Relaxed structures from a DFT study of Sc(cyclo[CCHCHCHCH])Cp2 adsorbed on Al/Sc-terminated Al3Sc(111)

They can include metastable forms and reference structures, such as a clean host or a free molecule. Learned potentials proposed many of the starting structures, and made any amorphous part.

A slab (Al84C15H14Sc29), relaxed in rev-vdW-DF2 with the first 56 atoms held:
142
Lattice="15.3199 0 0 -7.66 13.2674 0 0 0 27.5" pbc="T T F"
Sc 0 0 6
Al 7.66 0 6
Al 2.736 0.948 6
Al 10.396 0.948 6
Sc 5.471 1.895 6
Al 13.131 1.895 6
Al 0.547 2.843 6
Al 8.207 2.843 6
Al 3.283 3.791 6
Sc 10.943 3.791 6
Al -1.641 4.738 6
Al 6.019 4.738 6
Sc 1.094 5.686 6
Al 8.754 5.686 6
Al -3.83 6.634 6
Al 3.83 6.634 6
Al -1.094 7.581 6
Sc 6.566 7.581 6
Al 1.641 8.529 6
Al 9.301 8.529 6
Sc -3.283 9.477 6
Al 4.377 9.477 6
Al -0.547 10.424 6
Al 7.113 10.424 6
Al -5.471 11.372 6
Sc 2.189 11.372 6
Al -2.736 12.32 6
Al 4.924 12.32 6
Al 6.019 0.316 8.364
Al 13.678 0.316 8.364
Al 1.094 1.264 8.364
Sc 8.754 1.264 8.364
Al 3.83 2.211 8.364
Al 11.49 2.211 8.364
Sc -1.094 3.159 8.364
Al 6.566 3.159 8.364
Al 1.641 4.107 8.364
Al 9.301 4.107 8.364
Sc 4.377 5.054 8.364
Al 12.037 5.054 8.364
Al -0.547 6.002 8.364
Al 7.113 6.002 8.364
Al 2.189 6.95 8.364
Sc 9.848 6.95 8.364
Al -2.736 7.897 8.364
Al 4.924 7.897 8.364
Sc 0 8.845 8.364
Al 7.66 8.845 8.364
Al -4.924 9.793 8.364
Al 2.736 9.793 8.364
Al -2.189 10.74 8.364
Sc 5.471 10.74 8.364
Al 0.547 11.688 8.364
Al 8.207 11.688 8.364
Sc -4.377 12.636 8.364
Al 3.283 12.636 8.364
Sc 12.043 0.613 10.712
Sc 2.197 2.545 10.737
Al 0 4.408 10.733
Sc 7.669 4.401 10.698
Al 8.153 7.302 10.745
Al -4.407 8.221 10.744
Sc 3.273 8.214 10.723
Sc 8.766 10.145 10.681
Sc -1.092 12.004 10.727
Al 4.359 0.614 10.781
Al -0.553 1.614 10.774
Al 7.142 1.558 10.764
Al 9.867 2.518 10.806
Al 4.919 3.522 10.787
Al 12.573 3.457 10.792
Al 2.787 5.37 10.768
Al 10.377 5.388 10.838
Sc -2.218 6.315 10.76
Al 0.523 7.3 10.775
Al 6.026 9.147 10.844
Al -1.628 9.159 10.799
Al 1.06 10.08 10.788
Al 3.866 11.045 10.773
Al -3.826 11.094 10.78
Al 6.542 11.971 10.779
Al -5.98 12.972 10.769
Al 1.63 12.987 10.782
Al 5.498 6.343 10.864
Sc 1.11 5.681 13.042
Al 8.62 5.808 12.985
Al 9.248 8.607 13.037
Sc 0.013 0.004 13.06
Sc 5.474 1.885 13.068
Al 8.176 2.752 13.139
Al -1.527 4.665 13.068
Sc -3.325 9.47 13.142
Sc 2.181 11.371 13.066
Al 10.371 0.911 13.217
Al 13.188 1.856 13.172
Al 6.008 4.715 13.221
Al 3.809 6.573 13.162
Al -3.863 6.696 13.175
Al -1.074 7.593 13.239
Al 4.372 9.56 13.155
Al 7.104 10.489 13.193
Al -5.473 11.43 13.204
Al 2.753 0.943 13.276
Al 0.547 2.842 13.28
Al 3.307 3.81 13.287
Al 1.626 8.533 13.29
Al -0.555 10.404 13.279
Al -2.755 12.325 13.279
Al 4.929 12.309 13.279
Al 0.006 13.262 13.277
Sc 10.966 3.807 13.353
Sc 6.555 7.625 13.941
C 11.02 5.587 15.029
C 12.178 4.776 15.33
C 9.888 4.716 15.356
H 8.829 4.993 15.362
H -2.122 5.162 15.391
H -2.883 9.863 15.412
Sc 10.06 7.592 15.485
C 10.365 3.462 15.819
C 11.776 3.489 15.781
H 4.09 7.053 15.937
C 5.134 7.353 16.003
C 5.617 8.693 16.027
H 5.012 9.595 15.967
H 12.44 2.689 16.103
C -3.539 9.252 16.056
H 9.748 2.635 16.166
C 6.236 6.483 16.175
C 7.014 8.657 16.243
H 6.192 5.4 16.257
C 7.404 7.287 16.322
H 7.655 9.526 16.365
H -5.284 10.616 16.385
H -2.264 7.465 16.486
C -3.154 8.048 16.712
C -4.754 9.703 16.652
H 8.325 6.894 16.776
C 10.195 8.767 17.646
C -4.139 7.739 17.677
H 11.176 6.865 18.326
H 9.311 8.821 18.278

A slab (Al84C15H14Sc29), relaxed in rev-vdW-DF2 with the first 56 atoms held:
142
Lattice="15.3199 0 0 -7.66 13.2674 0 0 0 27.5" pbc="T T F"
Sc 0 0 6
Al 7.66 0 6
Al 2.736 0.948 6
Al 10.396 0.948 6
Sc 5.471 1.895 6
Al 13.131 1.895 6
Al 0.547 2.843 6
Al 8.207 2.843 6
Al 3.283 3.791 6
Sc 10.943 3.791 6
Al -1.641 4.738 6
Al 6.019 4.738 6
Sc 1.094 5.686 6
Al 8.754 5.686 6
Al -3.83 6.634 6
Al 3.83 6.634 6
Al -1.094 7.581 6
Sc 6.566 7.581 6
Al 1.641 8.529 6
Al 9.301 8.529 6
Sc -3.283 9.477 6
Al 4.377 9.477 6
Al -0.547 10.424 6
Al 7.113 10.424 6
Al -5.471 11.372 6
Sc 2.189 11.372 6
Al -2.736 12.32 6
Al 4.924 12.32 6
Al 6.019 0.316 8.364
Al 13.678 0.316 8.364
Al 1.094 1.264 8.364
Sc 8.754 1.264 8.364
Al 3.83 2.211 8.364
Al 11.49 2.211 8.364
Sc -1.094 3.159 8.364
Al 6.566 3.159 8.364
Al 1.641 4.107 8.364
Al 9.301 4.107 8.364
Sc 4.377 5.054 8.364
Al 12.037 5.054 8.364
Al -0.547 6.002 8.364
Al 7.113 6.002 8.364
Al 2.189 6.95 8.364
Sc 9.848 6.95 8.364
Al -2.736 7.897 8.364
Al 4.924 7.897 8.364
Sc 0 8.845 8.364
Al 7.66 8.845 8.364
Al -4.924 9.793 8.364
Al 2.736 9.793 8.364
Al -2.189 10.74 8.364
Sc 5.471 10.74 8.364
Al 0.547 11.688 8.364
Al 8.207 11.688 8.364
Sc -4.377 12.636 8.364
Al 3.283 12.636 8.364
Sc 12.047 0.629 10.709
Al 7.12 1.571 10.711
Sc 2.193 2.533 10.727
Sc -2.179 6.32 10.715
Al -4.378 8.215 10.73
Sc 3.281 8.217 10.729
Sc 8.759 10.111 10.722
Sc -1.089 12.012 10.733
Al 4.352 0.606 10.76
Al -0.555 1.622 10.779
Al 9.879 2.544 10.794
Al 4.916 3.504 10.751
Al 12.584 3.479 10.816
Al -0.016 4.4 10.776
Sc 7.668 4.437 10.768
Al 2.772 5.372 10.784
Al 5.455 6.305 10.823
Al 0.541 7.302 10.78
Al 8.207 7.277 10.757
Al -1.598 9.165 10.774
Al 6.006 9.178 10.782
Al 1.079 10.092 10.775
Al 3.87 11.047 10.783
Al -3.833 11.096 10.764
Al 6.55 11.987 10.77
Al -5.983 12.951 10.778
Al 1.632 12.988 10.767
Al 10.385 5.395 10.86
Sc 5.468 1.895 13.019
Al 8.171 2.71 12.995
Sc -3.274 9.504 13.042
Sc 0.006 0.014 13.065
Al 10.38 0.892 13.134
Sc 1.104 5.695 13.066
Al -3.807 6.74 13.087
Al 9.351 8.48 13.108
Sc 2.188 11.371 13.062
Al 13.181 1.908 13.207
Al 3.303 3.817 13.223
Al -1.562 4.707 13.175
Sc 6.561 7.609 13.161
Al 7.089 10.491 13.176
Al 7.669 0.013 13.264
Al 2.752 0.934 13.26
Al 0.548 2.852 13.268
Al 5.982 4.793 13.288
Al 3.82 6.649 13.301
Al -1.083 7.602 13.28
Al 1.62 8.541 13.273
Al 4.379 9.511 13.27
Al -0.539 10.412 13.266
Al -5.468 11.392 13.264
Al -2.753 12.338 13.272
Al 4.93 12.318 13.273
Sc 10.91 3.838 13.394
Al 8.637 5.711 13.398
C 9.393 4.783 15.149
H 6.928 8.658 15.097
H 8.673 2.637 15.349
C 9.501 3.343 15.345
C 10.724 5.264 15.487
H 6.504 2.488 15.586
H 11.008 6.315 15.563
C 10.811 2.994 15.767
C 11.568 4.189 15.849
H 9.413 7.865 15.816
H 4.393 4.143 15.97
C 7.184 8.005 15.953
H 11.148 2 16.057
H 12.601 4.27 16.18
Sc 7.251 5.557 16.291
C 6.37 3.185 16.414
C 8.505 7.719 16.396
C 5.259 4.046 16.622
C 6.295 7.735 17.031
H 5.216 7.878 17.009
C 7.26 3.343 17.505
H 8.201 2.819 17.652
C 8.426 7.237 17.721
C 5.464 4.731 17.839
C 7.065 7.276 18.12
H 4.785 5.457 18.279
H 9.265 6.906 18.332
C 6.705 4.302 18.383
H 6.681 6.985 19.093
H 7.146 4.628 19.322

A slab (Al84C15H14Sc29), relaxed in rev-vdW-DF2 with the first 56 atoms held:
142
Lattice="15.3199 0 0 -7.66 13.2674 0 0 0 27.5" pbc="T T F"
Sc 0 0 6
Al 7.66 0 6
Al 2.736 0.948 6
Al 10.396 0.948 6
Sc 5.471 1.895 6
Al 13.131 1.895 6
Al 0.547 2.843 6
Al 8.207 2.843 6
Al 3.283 3.791 6
Sc 10.943 3.791 6
Al -1.641 4.738 6
Al 6.019 4.738 6
Sc 1.094 5.686 6
Al 8.754 5.686 6
Al -3.83 6.634 6
Al 3.83 6.634 6
Al -1.094 7.581 6
Sc 6.566 7.581 6
Al 1.641 8.529 6
Al 9.301 8.529 6
Sc -3.283 9.477 6
Al 4.377 9.477 6
Al -0.547 10.424 6
Al 7.113 10.424 6
Al -5.471 11.372 6
Sc 2.189 11.372 6
Al -2.736 12.32 6
Al 4.924 12.32 6
Al 6.019 0.316 8.364
Al 13.678 0.316 8.364
Al 1.094 1.264 8.364
Sc 8.754 1.264 8.364
Al 3.83 2.211 8.364
Al 11.49 2.211 8.364
Sc -1.094 3.159 8.364
Al 6.566 3.159 8.364
Al 1.641 4.107 8.364
Al 9.301 4.107 8.364
Sc 4.377 5.054 8.364
Al 12.037 5.054 8.364
Al -0.547 6.002 8.364
Al 7.113 6.002 8.364
Al 2.189 6.95 8.364
Sc 9.848 6.95 8.364
Al -2.736 7.897 8.364
Al 4.924 7.897 8.364
Sc 0 8.845 8.364
Al 7.66 8.845 8.364
Al -4.924 9.793 8.364
Al 2.736 9.793 8.364
Al -2.189 10.74 8.364
Sc 5.471 10.74 8.364
Al 0.547 11.688 8.364
Al 8.207 11.688 8.364
Sc -4.377 12.636 8.364
Al 3.283 12.636 8.364
Sc 12.054 0.634 10.701
Sc 2.187 2.532 10.72
Sc -2.179 6.333 10.712
Al 8.235 7.271 10.74
Sc 3.29 8.214 10.731
Sc 8.758 10.108 10.73
Sc -1.093 12.009 10.746
Al 1.639 12.93 10.691
Al 4.35 0.611 10.793
Al -0.542 1.609 10.757
Al 7.134 1.551 10.792
Al 9.846 2.517 10.838
Al 4.93 3.472 10.77
Al 12.584 3.493 10.81
Al -0.032 4.397 10.785
Sc 7.681 4.398 10.78
Al 2.779 5.369 10.778
Al 10.415 5.364 10.809
Al 5.454 6.292 10.765
Al 0.545 7.297 10.773
Al -4.399 8.19 10.781
Al -1.608 9.165 10.773
Al 6.013 9.19 10.764
Al 1.075 10.079 10.754
Al 3.878 11.043 10.764
Al -3.839 11.087 10.777
Al 6.553 11.979 10.78
Al -5.983 12.948 10.781
Al 10.352 0.827 12.968
Sc 6.563 7.608 13.044
Sc 2.183 11.351 13.016
Sc 0.004 0.008 13.065
Sc 5.457 1.896 13.146
Al 13.233 1.919 13.118
Al 5.991 4.785 13.143
Sc 1.093 5.699 13.062
Al 8.762 5.836 13.097
Sc -3.277 9.492 13.063
Al 3.27 3.846 13.186
Al -1.609 4.739 13.211
Al -3.817 6.699 13.194
Al -0.539 10.392 13.215
Al 7.633 0.001 13.251
Al 2.73 0.931 13.253
Al 0.544 2.862 13.267
Al 3.836 6.622 13.286
Al -1.08 7.605 13.272
Al 1.629 8.536 13.27
Al 9.316 8.537 13.27
Al 4.391 9.505 13.274
Al 7.092 10.444 13.268
Al -5.465 11.394 13.273
Al -2.776 12.323 13.292
Al 4.917 12.315 13.263
Al 8.16 2.71 13.362
Sc 10.892 3.789 13.381
H 4.728 2.675 15.089
C 9.324 2.92 15.125
H 10.844 1.23 15.286
C 10.635 2.301 15.306
C 9.562 4.308 15.478
H 2.264 12.49 15.542
H 8.788 5.073 15.561
C 11.578 3.26 15.754
H 6.661 4.434 15.796
C 10.916 4.508 15.843
C 5.443 2.561 15.925
H -0.222 11.469 15.929
H 12.609 3.06 16.041
Sc 7.613 1.399 16.233
H 11.356 5.443 16.185
C 6.351 3.563 16.367
C 1.586 12.721 16.365
C 0.287 12.183 16.573
H 4.592 0.778 16.975
C 5.252 1.644 16.997
C 9.548 0.309 17.451
H 10.47 0.866 17.597
C 6.749 3.242 17.684
C -0.206 12.704 17.789
C 6.042 2.078 18.081
H -1.173 12.474 18.229
C 8.44 0.305 18.329
H 7.458 3.802 18.292
H 6.113 1.593 19.05
H 8.376 0.851 19.267

A slab (Al84C15H14Sc29), relaxed in rev-vdW-DF2 with the first 56 atoms held:
142
Lattice="15.3199 0 0 -7.66 13.2674 0 0 0 27.5" pbc="T T F"
Sc 0 0 6
Al 7.66 0 6
Al 2.736 0.948 6
Al 10.396 0.948 6
Sc 5.471 1.895 6
Al 13.131 1.895 6
Al 0.547 2.843 6
Al 8.207 2.843 6
Al 3.283 3.791 6
Sc 10.943 3.791 6
Al -1.641 4.738 6
Al 6.019 4.738 6
Sc 1.094 5.686 6
Al 8.754 5.686 6
Al -3.83 6.634 6
Al 3.83 6.634 6
Al -1.094 7.581 6
Sc 6.566 7.581 6
Al 1.641 8.529 6
Al 9.301 8.529 6
Sc -3.283 9.477 6
Al 4.377 9.477 6
Al -0.547 10.424 6
Al 7.113 10.424 6
Al -5.471 11.372 6
Sc 2.189 11.372 6
Al -2.736 12.32 6
Al 4.924 12.32 6
Al 6.019 0.316 8.364
Al 13.678 0.316 8.364
Al 1.094 1.264 8.364
Sc 8.754 1.264 8.364
Al 3.83 2.211 8.364
Al 11.49 2.211 8.364
Sc -1.094 3.159 8.364
Al 6.566 3.159 8.364
Al 1.641 4.107 8.364
Al 9.301 4.107 8.364
Sc 4.377 5.054 8.364
Al 12.037 5.054 8.364
Al -0.547 6.002 8.364
Al 7.113 6.002 8.364
Al 2.189 6.95 8.364
Sc 9.848 6.95 8.364
Al -2.736 7.897 8.364
Al 4.924 7.897 8.364
Sc 0 8.845 8.364
Al 7.66 8.845 8.364
Al -4.924 9.793 8.364
Al 2.736 9.793 8.364
Al -2.189 10.74 8.364
Sc 5.471 10.74 8.364
Al 0.547 11.688 8.364
Al 8.207 11.688 8.364
Sc -4.377 12.636 8.364
Al 3.283 12.636 8.364
Sc 12.038 0.623 10.715
Sc 2.172 2.533 10.711
Sc 7.682 4.444 10.71
Sc -2.178 6.322 10.717
Al -4.386 8.225 10.732
Sc 3.28 8.216 10.717
Sc 8.766 10.122 10.733
Sc -1.087 12.004 10.719
Al 4.39 0.661 10.836
Al -0.568 1.614 10.776
Al 7.069 1.58 10.782
Al 9.87 2.536 10.801
Al 4.93 3.45 10.839
Al 12.587 3.473 10.808
Al -0.023 4.4 10.771
Al 2.782 5.364 10.78
Al 10.405 5.385 10.827
Al 5.455 6.309 10.779
Al 0.538 7.305 10.777
Al 8.22 7.291 10.763
Al -1.598 9.161 10.769
Al 6.013 9.177 10.798
Al 1.08 10.088 10.778
Al 3.87 11.042 10.78
Al -3.836 11.104 10.752
Al 6.547 11.972 10.781
Al -5.986 12.949 10.766
Al 1.627 12.999 10.774
Al 8.155 2.744 12.987
Sc -3.274 9.506 13.032
Al 2.689 0.896 13.131
Al 5.907 4.774 13.072
Sc 1.09 5.7 13.062
Al -3.814 6.759 13.054
Sc 2.196 11.37 13.064
Al -2.795 12.286 13.127
Sc 7.655 13.26 13.061
Al 7.732 0.011 13.168
Al 10.388 0.902 13.159
Al 13.18 1.896 13.215
Al 3.24 3.856 13.187
Al -1.554 4.705 13.163
Al 8.772 5.789 13.184
Al 3.786 6.647 13.233
Sc 6.559 7.554 13.161
Al 9.323 8.532 13.218
Al 0.547 2.842 13.282
Al -1.084 7.608 13.289
Al 1.621 8.547 13.283
Al 4.383 9.493 13.27
Al -0.543 10.427 13.282
Al 7.101 10.427 13.281
Al -5.464 11.394 13.278
Al 4.936 12.3 13.272
Sc 10.947 3.83 13.379
Sc 5.465 1.921 13.817
C 9.491 4.833 15.051
H 8.793 2.681 15.415
C 9.601 3.418 15.396
C 10.798 5.367 15.361
H 11.031 6.433 15.416
H 6.321 8.118 15.439
Sc 7.282 4.992 15.476
C 10.92 3.128 15.839
C 11.66 4.333 15.807
H -2.703 12.678 15.83
C 5.126 0.485 15.882
H 3.041 1.317 15.894
C 4.115 1.487 15.93
C 6.382 1.116 16.045
H 7.344 0.614 16.129
C 4.74 2.737 16.142
H 12.692 4.457 16.129
C 6.587 7.26 16.079
H 11.279 2.162 16.189
C 6.147 2.514 16.2
H 4.23 3.689 16.276
H 4.594 6.299 16.431
H 8.763 7.593 16.469
H 6.88 3.171 16.692
C 5.651 6.369 16.684
C 7.846 7.062 16.712
C 6.34 5.612 17.662
C 7.699 6.035 17.672
H 5.905 4.843 18.298
H 8.492 5.633 18.3
